Relaxed point defects in CoOsRe2 (Cmcm)

Each is one defect in a periodic cell, named by the atoms that it adds and removes. Nearby atoms may have rearranged, and its site needn't be the most stable one. Unless it was free, the lattice is the bulk crystal's, which may come from another functional.

Cu in place of one Re atom (Co12CuOs12Re23, net moment 1.9 μB), relaxed in r2SCAN:
48
Lattice="8.0104 -4.6556 0 8.0104 4.6556 0 5.3403 0 8.5655" pbc="T T T"
Cu 9.358 -3.866 1.071
Os 5.34 -1.564 1.074
Os 10.679 -1.577 1.069
Co 7.993 -1.524 1.072
Co 13.346 -1.548 1.07
Re 3.993 0.805 1.077
Re 6.69 0.8 1.069
Re 9.331 0.795 1.065
Re 12.037 0.78 1.072
Re 14.669 0.804 1.071
Os 8.02 3.086 1.068
Co 10.685 3.085 1.069
Os 8.021 -3.095 3.212
Co 10.667 -3.118 3.201
Re 3.986 -0.792 3.199
Re 6.687 -0.785 3.21
Re 9.326 -0.794 3.205
Re 12.033 -0.789 3.214
Re 14.67 -0.794 3.21
Co 8.013 1.545 3.215
Co 13.348 1.548 3.217
Os 5.343 1.567 3.212
Os 10.683 1.561 3.215
Re 9.361 3.877 3.218
Os 16.029 -1.567 5.335
Re 6.694 0.792 5.339
Re 14.678 0.794 5.332
Co 10.676 3.11 5.342
Re 12.006 -3.857 5.376
Co 8.002 -1.555 5.351
Os 10.678 -1.565 5.358
Co 13.349 -1.554 5.367
Re 9.33 0.79 5.353
Re 12.034 0.792 5.353
Re 17.377 0.791 5.369
Os 13.356 3.094 5.367
Co 10.677 -3.108 7.496
Os 13.362 -3.094 7.496
Re 6.69 -0.779 7.487
Re 9.327 -0.794 7.501
Re 12.029 -0.784 7.496
Re 14.665 -0.793 7.508
Re 17.372 -0.789 7.494
Co 7.997 1.536 7.507
Co 13.354 1.545 7.485
Os 10.684 1.568 7.49
Os 16.021 1.559 7.494
Re 12 3.862 7.499

Cu in place of one Co atom (Co11CuOs12Re24), relaxed in r2SCAN:
48
Lattice="8.0104 -4.6556 0 8.0104 4.6556 0 5.3403 0 8.5655" pbc="T T T"
Re 9.372 -3.884 1.071
Os 5.331 -1.568 1.071
Cu 8.01 -1.553 1.071
Os 10.689 -1.568 1.071
Co 13.348 -1.55 1.072
Re 3.991 0.789 1.071
Re 6.684 0.801 1.07
Re 9.337 0.801 1.071
Re 12.029 0.789 1.071
Re 14.659 0.772 1.071
Os 8.01 3.089 1.071
Co 10.684 3.105 1.069
Os 8.011 -3.084 3.227
Co 10.68 -3.105 3.211
Re 3.987 -0.79 3.215
Re 6.683 -0.79 3.242
Re 9.336 -0.788 3.241
Re 12.034 -0.789 3.213
Re 14.669 -0.794 3.213
Co 8.01 1.548 3.214
Os 5.34 1.568 3.215
Os 10.681 1.569 3.214
Co 13.352 1.551 3.208
Re 9.364 3.862 3.214
Co 13.351 -1.549 5.344
Re 12.001 -3.866 5.353
Os 10.681 -1.565 5.353
Os 16.023 -1.564 5.351
Co 8.01 -1.549 5.362
Re 6.689 0.792 5.356
Re 9.33 0.793 5.356
Re 12.031 0.793 5.35
Re 14.672 0.792 5.351
Re 17.371 0.79 5.353
Co 10.681 3.106 5.353
Os 13.348 3.092 5.356
Co 10.681 -3.105 7.495
Os 13.35 -3.084 7.48
Re 6.693 -0.794 7.494
Re 9.327 -0.789 7.494
Re 12.025 -0.788 7.466
Re 14.678 -0.79 7.465
Re 17.374 -0.79 7.492
Co 13.352 1.548 7.493
Co 8.009 1.551 7.498
Os 10.681 1.569 7.493
Os 16.021 1.568 7.492
Re 11.997 3.862 7.493

Cu in place of one Os atom (Co12CuOs11Re24, net moment 2.1 μB), relaxed in r2SCAN:
48
Lattice="8.0104 -4.6556 0 8.0104 4.6556 0 5.3403 0 8.5655" pbc="T T T"
Re 9.365 -3.876 1.073
Os 5.361 -1.572 1.071
Co 8.01 -1.551 1.071
Os 10.66 -1.572 1.07
Co 13.353 -1.536 1.07
Re 3.992 0.791 1.075
Re 6.7 0.785 1.074
Re 9.321 0.785 1.068
Re 12.029 0.791 1.067
Re 14.667 0.779 1.068
Cu 8.01 3.081 1.071
Co 10.678 3.12 1.072
Os 8.01 -3.093 3.215
Co 10.682 -3.105 3.216
Re 3.993 -0.791 3.207
Re 6.694 -0.791 3.209
Re 9.328 -0.792 3.216
Re 12.027 -0.793 3.212
Re 14.667 -0.794 3.225
Co 13.349 1.549 3.213
Os 5.346 1.569 3.202
Co 8.012 1.569 3.198
Os 10.676 1.57 3.211
Re 9.364 3.863 3.226
Co 13.355 -1.546 5.347
Re 12.031 0.792 5.35
Re 14.665 0.788 5.34
Re 17.37 0.787 5.344
Os 13.352 3.086 5.346
Re 12.001 -3.868 5.363
Os 10.681 -1.569 5.353
Os 16.019 -1.57 5.361
Co 8.007 -1.546 5.36
Re 6.696 0.788 5.367
Re 9.33 0.792 5.357
Co 10.681 3.119 5.353
Co 10.679 -3.105 7.491
Os 13.351 -3.093 7.492
Re 6.694 -0.794 7.482
Re 9.334 -0.793 7.495
Re 12.033 -0.792 7.491
Re 14.667 -0.791 7.498
Re 17.368 -0.791 7.5
Co 8.012 1.549 7.494
Os 10.685 1.57 7.496
Co 13.349 1.569 7.508
Os 16.015 1.569 7.505
Re 11.997 3.863 7.481
